Relaxed structures from a DFT study of the reaction Sc* + TiCl4(g) → [1 Ti in Sc's place, with 1 Cl adsorbed]* + ScCl3(g) at a top Sc atom (originally bonded to 5 O) on bare bixbyite Sc2O3(111)

They can include metastable forms and reference structures, such as a clean host or a free molecule. Learned potentials proposed many of the starting structures, and made any amorphous part.

A slab (72 O and 48 Sc atoms), relaxed in r2SCAN+rVV10 with the first 34 atoms held:
120
Lattice="13.8763 0 0 6.9381 12.0172 0 0 0 27.5" pbc="T T F"
O 6.898 2.085 6
O 8.621 4.931 6
O 5.295 5.001 6
O 10.243 1.831 6.31
O 3.403 2.231 6.31
O 7.169 7.955 6.31
O 14.059 1.939 6.417
O 8.526 10.889 6.417
O 19.044 11.206 6.417
O 15.714 4.765 6.463
O 10.146 8.044 6.463
O 15.769 11.226 6.463
Sc 6.938 4.006 6.726
Sc 1.949 0.896 6.787
Sc 12.126 1.24 6.786
Sc 6.74 9.881 6.786
Sc 5.207 1.409 6.898
Sc 10.053 3.804 6.898
Sc 5.555 6.804 6.898
Sc 8.414 1.132 7.011
Sc 13.979 3.92 7.026
Sc 3.711 4.165 7.011
Sc 8.689 6.721 7.011
Sc 10.282 9.968 7.026
Sc 17.368 10.146 7.026
O 13.538 6.071 7.293
Sc 15.597 6.64 7.262
Sc 11.828 7.207 7.261
O 15.726 8.689 7.293
O 12.365 9.275 7.293
Sc 14.204 10.188 7.261
O 12.027 3.328 7.557
O 18.856 8.752 7.557
O 10.745 11.954 7.557
O 6.601 0.081 7.738
O 10.505 5.676 7.738
O 3.708 6.26 7.738
O 5.37 3.081 7.999
O 8.524 3.11 7.999
O 6.921 5.827 7.999
O 12.217 0.867 8.788
O 1.581 1.003 8.788
O 7.017 10.147 8.788
O 14.214 3.928 9.039
O 10.171 9.76 9.039
O 17.243 10.346 9.039
O 8.82 0.721 9.202
O 3.153 4.019 9.201
O 8.842 7.278 9.202
O 15.415 6.773 9.278
O 12.034 7.298 9.278
O 14.18 9.964 9.278
Sc 12.387 2.898 9.56
Sc 13.553 5.872 9.605
Sc 15.89 8.802 9.604
Sc 19.05 9.278 9.56
Sc 12.185 9.36 9.604
Sc 10.192 11.858 9.56
Sc 0 0 9.784
Sc 6.937 0 9.784
Sc 3.469 6.009 9.784
Sc 10.407 6.008 9.784
Sc 10.622 0.159 10.008
Sc 1.765 2.739 10.007
Sc 8.629 2.656 9.963
Sc 4.925 3.216 9.963
Sc 7.261 6.145 9.963
Sc 8.428 9.12 10.007
O 6.635 2.054 10.29
O 8.78 4.719 10.29
O 5.4 5.244 10.29
O 11.972 4.739 10.366
O 17.662 7.998 10.366
O 11.995 11.297 10.366
O 3.571 1.671 10.528
O 10.643 2.257 10.528
O 6.6 8.089 10.528
O 13.798 1.87 10.78
O 19.234 11.014 10.78
O 8.597 11.15 10.78
O 13.894 6.191 11.568
O 12.291 8.907 11.568
O 15.445 8.937 11.568
O 17.107 5.757 11.83
O 10.308 6.341 11.83
O 14.213 11.936 11.83
O 10.07 0.063 12.01
O 1.958 3.265 12.01
O 8.787 8.689 12.011
Sc 6.61 1.83 12.307
O 8.45 2.742 12.275
O 5.089 3.328 12.276
Sc 8.986 4.81 12.306
Sc 5.218 5.377 12.307
O 7.276 5.946 12.275
Sc 3.447 1.87 12.542
Sc 10.533 2.05 12.542
Sc 6.834 8.097 12.542
Sc 12.125 5.296 12.556
Sc 17.104 7.852 12.556
Sc 12.401 10.886 12.557
Sc 15.26 5.214 12.669
Sc 10.761 8.212 12.67
Sc 15.607 10.609 12.67
Sc 14.076 2.136 12.781
Sc 13.876 8.011 12.841
Sc 8.689 10.777 12.782
Sc 18.865 11.121 12.782
O 5.045 0.791 13.104
O 10.669 3.973 13.104
O 5.101 7.253 13.104
O 1.772 0.811 13.152
O 12.288 1.128 13.151
O 6.755 10.077 13.152
O 13.646 4.062 13.257
O 17.412 9.787 13.257
O 10.572 10.185 13.258
O 15.519 7.016 13.567
O 12.193 7.087 13.567
O 13.917 9.932 13.568

A slab (1 Cl, 72 O, 47 Sc and 1 Ti atoms), relaxed in r2SCAN+rVV10 with the first 34 atoms held:
121
Lattice="13.8763 0 0 6.9381 12.0172 0 0 0 27.5" pbc="T T F"
O 6.898 2.085 6
O 8.621 4.931 6
O 5.295 5.001 6
O 10.243 1.831 6.31
O 3.403 2.231 6.31
O 7.169 7.955 6.31
O 14.059 1.939 6.417
O 8.526 10.889 6.417
O 19.044 11.206 6.417
O 15.714 4.765 6.463
O 10.146 8.044 6.463
O 15.769 11.226 6.463
Sc 6.938 4.006 6.726
Sc 1.949 0.896 6.787
Sc 12.126 1.24 6.786
Sc 6.74 9.881 6.786
Sc 5.207 1.409 6.898
Sc 10.053 3.804 6.898
Sc 5.555 6.804 6.898
Sc 8.414 1.132 7.011
Sc 13.979 3.92 7.026
Sc 3.711 4.165 7.011
Sc 8.689 6.721 7.011
Sc 10.282 9.968 7.026
Sc 17.368 10.146 7.026
O 13.538 6.071 7.293
Sc 15.597 6.64 7.262
Sc 11.828 7.207 7.261
O 15.726 8.689 7.293
O 12.365 9.275 7.293
Sc 14.204 10.188 7.261
O 12.027 3.328 7.557
O 18.856 8.752 7.557
O 10.745 11.954 7.557
O 6.594 0.074 7.727
O 10.503 5.682 7.737
O 3.71 6.256 7.744
O 5.372 3.076 8.008
O 8.518 3.12 7.986
O 6.918 5.831 7.998
O 12.239 0.865 8.783
O 1.583 1.009 8.791
O 7.01 10.151 8.794
O 14.211 3.925 9.045
O 10.163 9.763 9.04
O 17.254 10.337 9.035
O 8.807 0.73 9.171
O 3.158 4.015 9.213
O 8.838 7.296 9.204
O 15.417 6.784 9.288
O 12.04 7.299 9.275
O 14.177 9.956 9.281
Sc 19.039 9.263 9.542
Sc 12.36 2.899 9.58
Sc 13.559 5.871 9.606
Sc 12.186 9.359 9.597
Sc 10.203 11.86 9.56
Sc 15.883 8.822 9.653
Sc 0.02 0.018 9.762
Sc 6.931 0.009 9.778
Sc 3.469 5.997 9.785
Sc 10.408 6.021 9.776
Sc 10.603 0.185 9.953
Sc 1.77 2.749 10.013
Sc 8.623 2.673 9.966
Sc 4.951 3.192 9.984
Sc 7.259 6.145 9.958
Sc 8.421 9.126 10.014
O 6.628 2.023 10.327
O 8.786 4.753 10.254
O 5.402 5.23 10.303
O 11.969 4.748 10.367
O 17.667 7.992 10.375
O 11.991 11.289 10.356
O 3.57 1.673 10.537
O 10.625 2.24 10.542
O 6.59 8.092 10.524
O 13.791 1.863 10.789
O 19.244 11.009 10.791
O 8.599 11.156 10.781
O 13.906 6.175 11.574
O 12.289 8.895 11.562
O 15.507 9 11.635
O 17.108 5.764 11.841
O 10.312 6.349 11.829
O 14.225 11.888 11.795
O 17.058 12.002 11.886
O 1.949 3.257 12.022
O 8.445 2.822 12.119
O 8.74 8.708 12.053
O 5.114 3.314 12.316
Sc 8.994 4.814 12.28
Sc 5.225 5.357 12.319
O 7.273 5.966 12.261
Sc 6.688 1.767 12.403
Sc 3.477 1.876 12.549
Sc 17.111 7.849 12.538
Sc 6.801 8.089 12.523
Sc 12.403 10.868 12.539
Sc 10.361 1.967 12.634
Sc 12.121 5.274 12.551
Ti 18.874 11.12 12.643
Sc 15.26 5.209 12.686
Sc 10.765 8.203 12.676
Sc 14.078 2.115 12.772
Sc 13.893 8.03 12.836
Sc 15.607 10.737 12.8
Sc 8.688 10.8 12.771
O 5.049 0.766 13.077
O 12.263 0.915 13.108
O 10.672 3.917 13.059
O 5.093 7.247 13.12
O 6.623 10.174 13.051
O 1.773 0.814 13.157
O 17.6 9.891 13.2
O 10.554 10.193 13.229
O 13.639 4.03 13.258
O 15.538 7.028 13.564
O 12.2 7.08 13.555
O 13.894 9.924 13.569
Cl 8.661 0.902 14.421

A slab (1 Cl, 72 O, 47 Sc and 1 Ti atoms), relaxed in r2SCAN+rVV10 with the first 34 atoms held:
121
Lattice="13.8763 0 0 6.9381 12.0172 0 0 0 27.5" pbc="T T F"
O 6.898 2.085 6
O 8.621 4.931 6
O 5.295 5.001 6
O 10.243 1.831 6.31
O 3.403 2.231 6.31
O 7.169 7.955 6.31
O 14.059 1.939 6.417
O 8.526 10.889 6.417
O 19.044 11.206 6.417
O 15.714 4.765 6.463
O 10.146 8.044 6.463
O 15.769 11.226 6.463
Sc 6.938 4.006 6.726
Sc 1.949 0.896 6.787
Sc 12.126 1.24 6.786
Sc 6.74 9.881 6.786
Sc 5.207 1.409 6.898
Sc 10.053 3.804 6.898
Sc 5.555 6.804 6.898
Sc 8.414 1.132 7.011
Sc 13.979 3.92 7.026
Sc 3.711 4.165 7.011
Sc 8.689 6.721 7.011
Sc 10.282 9.968 7.026
Sc 17.368 10.146 7.026
O 13.538 6.071 7.293
Sc 15.597 6.64 7.262
Sc 11.828 7.207 7.261
O 15.726 8.689 7.293
O 12.365 9.275 7.293
Sc 14.204 10.188 7.261
O 12.027 3.328 7.557
O 18.856 8.752 7.557
O 10.745 11.954 7.557
O 6.603 0.075 7.73
O 10.496 5.679 7.749
O 3.708 6.27 7.727
O 5.378 3.081 7.987
O 8.526 3.117 7.995
O 6.917 5.83 8.01
O 12.22 0.856 8.784
O 1.575 0.991 8.785
O 7.007 10.145 8.802
O 14.207 3.93 9.038
O 10.166 9.766 9.049
O 17.258 10.348 9.034
O 8.828 0.722 9.175
O 3.161 4.023 9.183
O 8.833 7.281 9.229
O 15.414 6.786 9.278
O 12.039 7.295 9.288
O 14.181 9.957 9.276
Sc 19.044 9.26 9.542
Sc 12.39 2.912 9.558
Sc 15.891 8.802 9.592
Sc 12.179 9.358 9.605
Sc 10.208 11.887 9.582
Sc 13.575 5.873 9.657
Sc 0.023 0.019 9.762
Sc 3.479 6 9.777
Sc 10.403 6.016 9.795
Sc 13.88 12.013 9.767
Sc 8.626 2.665 9.949
Sc 10.607 0.176 9.969
Sc 1.78 2.746 9.993
Sc 4.935 3.21 9.972
Sc 7.228 6.129 9.987
Sc 8.425 9.121 10.025
O 6.664 2.03 10.247
O 8.765 4.722 10.31
O 5.373 5.267 10.33
O 17.662 8.006 10.348
O 11.973 4.743 10.384
O 12.007 11.3 10.364
O 10.641 2.262 10.515
O 6.591 8.09 10.538
O 3.563 1.694 10.552
O 13.767 1.849 10.776
O 19.217 11.017 10.809
O 8.594 11.16 10.786
O 13.926 6.158 11.624
O 12.282 8.911 11.571
O 15.481 8.974 11.572
O 17.067 5.803 11.8
O 10.295 6.349 11.848
O 14.232 11.924 11.813
O 15.757 3.273 11.931
O 10.077 0.061 11.959
O 5.186 3.296 12.115
O 8.737 8.722 12.069
Sc 6.614 1.826 12.276
O 8.473 2.721 12.268
Sc 8.979 4.816 12.322
O 7.249 5.949 12.314
Sc 5.115 5.331 12.413
Sc 10.504 2.042 12.513
Sc 17.102 7.839 12.513
Sc 6.803 8.056 12.533
Sc 12.396 10.906 12.549
Sc 12.158 5.29 12.567
Sc 3.469 2.027 12.659
Sc 10.758 8.216 12.681
Sc 15.601 10.64 12.654
Ti 18.894 11.118 12.661
Sc 14.109 2.139 12.756
Sc 15.345 5.165 12.829
Sc 13.887 8.005 12.836
Sc 8.703 10.834 12.777
O 1.791 0.846 13.15
O 5.041 0.815 13.076
O 12.277 0.928 13.109
O 10.683 3.948 13.08
O 5.07 7.267 13.102
O 6.614 10.19 13.071
O 17.577 9.902 13.165
O 10.561 10.212 13.238
O 13.64 4.026 13.291
O 12.195 7.098 13.569
O 15.545 7.084 13.569
O 13.932 9.951 13.553
Cl 3.445 4.101 14.421

A slab (1 Cl, 72 O, 47 Sc and 1 Ti atoms), relaxed in r2SCAN+rVV10 with the first 34 atoms held:
121
Lattice="13.8763 0 0 6.9381 12.0172 0 0 0 27.5" pbc="T T F"
O 6.898 2.085 6
O 8.621 4.931 6
O 5.295 5.001 6
O 10.243 1.831 6.31
O 3.403 2.231 6.31
O 7.169 7.955 6.31
O 14.059 1.939 6.417
O 8.526 10.889 6.417
O 19.044 11.206 6.417
O 15.714 4.765 6.463
O 10.146 8.044 6.463
O 15.769 11.226 6.463
Sc 6.938 4.006 6.726
Sc 1.949 0.896 6.787
Sc 12.126 1.24 6.786
Sc 6.74 9.881 6.786
Sc 5.207 1.409 6.898
Sc 10.053 3.804 6.898
Sc 5.555 6.804 6.898
Sc 8.414 1.132 7.011
Sc 13.979 3.92 7.026
Sc 3.711 4.165 7.011
Sc 8.689 6.721 7.011
Sc 10.282 9.968 7.026
Sc 17.368 10.146 7.026
O 13.538 6.071 7.293
Sc 15.597 6.64 7.262
Sc 11.828 7.207 7.261
O 15.726 8.689 7.293
O 12.365 9.275 7.293
Sc 14.204 10.188 7.261
O 12.027 3.328 7.557
O 18.856 8.752 7.557
O 10.745 11.954 7.557
O 6.603 0.082 7.742
O 10.509 5.674 7.732
O 3.704 6.261 7.732
O 5.371 3.076 7.997
O 8.525 3.119 8.007
O 6.918 5.822 7.988
O 12.217 0.863 8.792
O 1.576 1.011 8.784
O 6.993 10.163 8.794
O 14.216 3.924 9.037
O 10.173 9.767 9.041
O 17.259 10.342 9.043
O 8.815 0.733 9.198
O 3.142 4.01 9.19
O 8.84 7.273 9.194
O 15.413 6.781 9.275
O 12.043 7.296 9.278
O 14.178 9.96 9.289
Sc 12.385 2.908 9.558
Sc 13.554 5.876 9.599
Sc 15.893 8.808 9.6
Sc 19.065 9.242 9.565
Sc 10.203 11.855 9.559
Sc 12.173 9.344 9.654
Sc 0.021 0.017 9.762
Sc 6.938 0.003 9.785
Sc 10.402 6.005 9.785
Sc 17.337 5.997 9.767
Sc 10.599 0.174 9.981
Sc 1.767 2.743 10.006
Sc 8.628 2.698 9.979
Sc 4.925 3.209 9.955
Sc 7.255 6.136 9.969
Sc 8.418 9.116 10.001
O 6.645 2.064 10.303
O 8.809 4.73 10.336
O 5.367 5.229 10.25
O 11.987 4.74 10.358
O 17.663 7.984 10.357
O 11.999 11.299 10.38
O 3.571 1.672 10.525
O 10.639 2.262 10.527
O 6.613 8.084 10.552
O 13.79 1.87 10.787
O 19.224 11.017 10.815
O 8.593 11.187 10.77
O 13.915 6.188 11.567
O 12.257 8.903 11.618
O 15.498 8.973 11.581
O 17.099 5.772 11.822
O 10.352 6.362 11.808
O 14.234 11.937 11.832
O 10.077 0.063 11.97
O 1.957 3.262 12.012
O 8.785 8.775 11.958
O 7.204 5.901 12.119
Sc 6.622 1.839 12.318
O 8.468 2.749 12.316
O 5.086 3.324 12.269
Sc 5.213 5.368 12.277
Sc 9.015 4.917 12.412
Sc 3.466 1.871 12.54
Sc 10.487 2.052 12.523
Sc 12.149 5.303 12.543
Sc 17.142 7.833 12.521
Sc 6.948 7.976 12.636
Sc 12.39 10.867 12.564
Sc 15.268 5.221 12.683
Sc 15.615 10.641 12.658
Ti 18.927 11.097 12.671
Sc 14.103 2.125 12.769
Sc 13.868 8.022 12.836
Sc 10.676 8.166 12.824
Sc 8.701 10.793 12.761
O 5.057 0.791 13.096
O 12.297 0.919 13.111
O 10.707 3.957 13.065
O 5.123 7.252 13.091
O 6.636 10.166 13.071
O 1.782 0.82 13.152
O 17.593 9.89 13.165
O 13.656 4.035 13.252
O 10.553 10.211 13.27
O 15.553 7.042 13.548
O 12.237 7.066 13.575
O 13.947 9.945 13.566
Cl 8.749 7.016 14.433

A slab (1 Cl, 72 O, 47 Sc and 1 Ti atoms), relaxed in r2SCAN+rVV10 with the first 34 atoms held:
121
Lattice="13.8763 0 0 6.9381 12.0172 0 0 0 27.5" pbc="T T F"
O 6.898 2.085 6
O 8.621 4.931 6
O 5.295 5.001 6
O 10.243 1.831 6.31
O 3.403 2.231 6.31
O 7.169 7.955 6.31
O 14.059 1.939 6.417
O 8.526 10.889 6.417
O 19.044 11.206 6.417
O 15.714 4.765 6.463
O 10.146 8.044 6.463
O 15.769 11.226 6.463
Sc 6.938 4.006 6.726
Sc 1.949 0.896 6.787
Sc 12.126 1.24 6.786
Sc 6.74 9.881 6.786
Sc 5.207 1.409 6.898
Sc 10.053 3.804 6.898
Sc 5.555 6.804 6.898
Sc 8.414 1.132 7.011
Sc 13.979 3.92 7.026
Sc 3.711 4.165 7.011
Sc 8.689 6.721 7.011
Sc 10.282 9.968 7.026
Sc 17.368 10.146 7.026
O 13.538 6.071 7.293
Sc 15.597 6.64 7.262
Sc 11.828 7.207 7.261
O 15.726 8.689 7.293
O 12.365 9.275 7.293
Sc 14.204 10.188 7.261
O 12.027 3.328 7.557
O 18.856 8.752 7.557
O 10.745 11.954 7.557
O 6.6 0.08 7.749
O 3.71 6.26 7.75
O 10.499 5.677 7.755
O 5.368 3.079 7.99
O 8.524 3.113 7.987
O 6.922 5.832 7.99
O 12.233 0.853 8.779
O 1.568 1.001 8.78
O 7.007 10.163 8.789
O 14.213 3.933 9.038
O 10.172 9.761 9.042
O 17.25 10.34 9.036
O 8.815 0.721 9.191
O 3.147 4.021 9.206
O 8.846 7.287 9.22
O 15.416 6.775 9.286
O 12.032 7.299 9.286
O 14.186 9.964 9.288
Sc 19.041 9.264 9.535
Sc 12.392 2.909 9.551
Sc 13.551 5.881 9.61
Sc 15.887 8.796 9.605
Sc 12.193 9.36 9.608
Sc 10.201 11.855 9.553
Sc 0.022 0.018 9.759
Sc 6.932 0.03 9.81
Sc 3.494 5.989 9.807
Sc 10.384 5.997 9.818
Sc 10.607 0.173 9.956
Sc 1.765 2.744 9.997
Sc 8.627 2.668 9.969
Sc 4.926 3.208 9.975
Sc 7.256 6.145 9.975
Sc 8.424 9.127 10.006
O 6.637 2.067 10.32
O 8.767 4.715 10.325
O 5.408 5.237 10.319
O 11.974 4.744 10.379
O 17.666 7.991 10.369
O 12 11.298 10.376
O 3.538 1.652 10.5
O 10.674 2.244 10.487
O 6.59 8.129 10.498
O 13.787 1.863 10.781
O 19.223 11.016 10.8
O 8.596 11.16 10.776
O 13.899 6.189 11.58
O 12.299 8.911 11.576
O 15.491 8.959 11.59
O 17.127 5.754 11.865
O 10.281 6.333 11.874
O 14.235 11.958 11.857
O 10.106 0.04 11.951
O 1.93 3.252 12.004
O 8.744 8.736 12.047
O 8.558 2.652 12.13
O 4.979 3.287 12.133
O 7.288 6.077 12.131
Sc 6.607 1.937 12.397
Sc 8.909 4.757 12.397
Sc 5.311 5.324 12.395
Sc 3.456 1.866 12.51
Sc 10.517 2.038 12.482
Sc 17.131 7.8 12.528
Sc 6.805 8.089 12.492
Sc 12.103 5.295 12.556
Sc 12.422 10.911 12.553
Sc 15.262 5.208 12.68
Sc 10.758 8.213 12.673
Sc 15.611 10.644 12.652
Ti 18.89 11.117 12.652
Sc 14.097 2.126 12.765
Sc 13.884 8.019 12.843
Sc 8.696 10.804 12.768
O 5.06 0.811 13.091
O 12.295 0.922 13.108
O 10.666 3.941 13.078
O 5.107 7.238 13.116
O 6.619 10.194 13.06
O 1.764 0.811 13.155
O 17.591 9.884 13.166
O 10.568 10.215 13.228
O 13.63 4.035 13.251
O 15.535 7.028 13.561
O 12.198 7.1 13.565
O 13.947 9.942 13.563
Cl 6.959 4.004 14.247

A molecule (3 Cl and 1 Sc atoms), relaxed in r2SCAN+rVV10:
4
pbc="F F F"
Sc 0.001 -0.002 0.001
Cl 2.188 0.185 -0.596
Cl -1.477 -1.014 -1.401
Cl -0.712 0.831 1.995
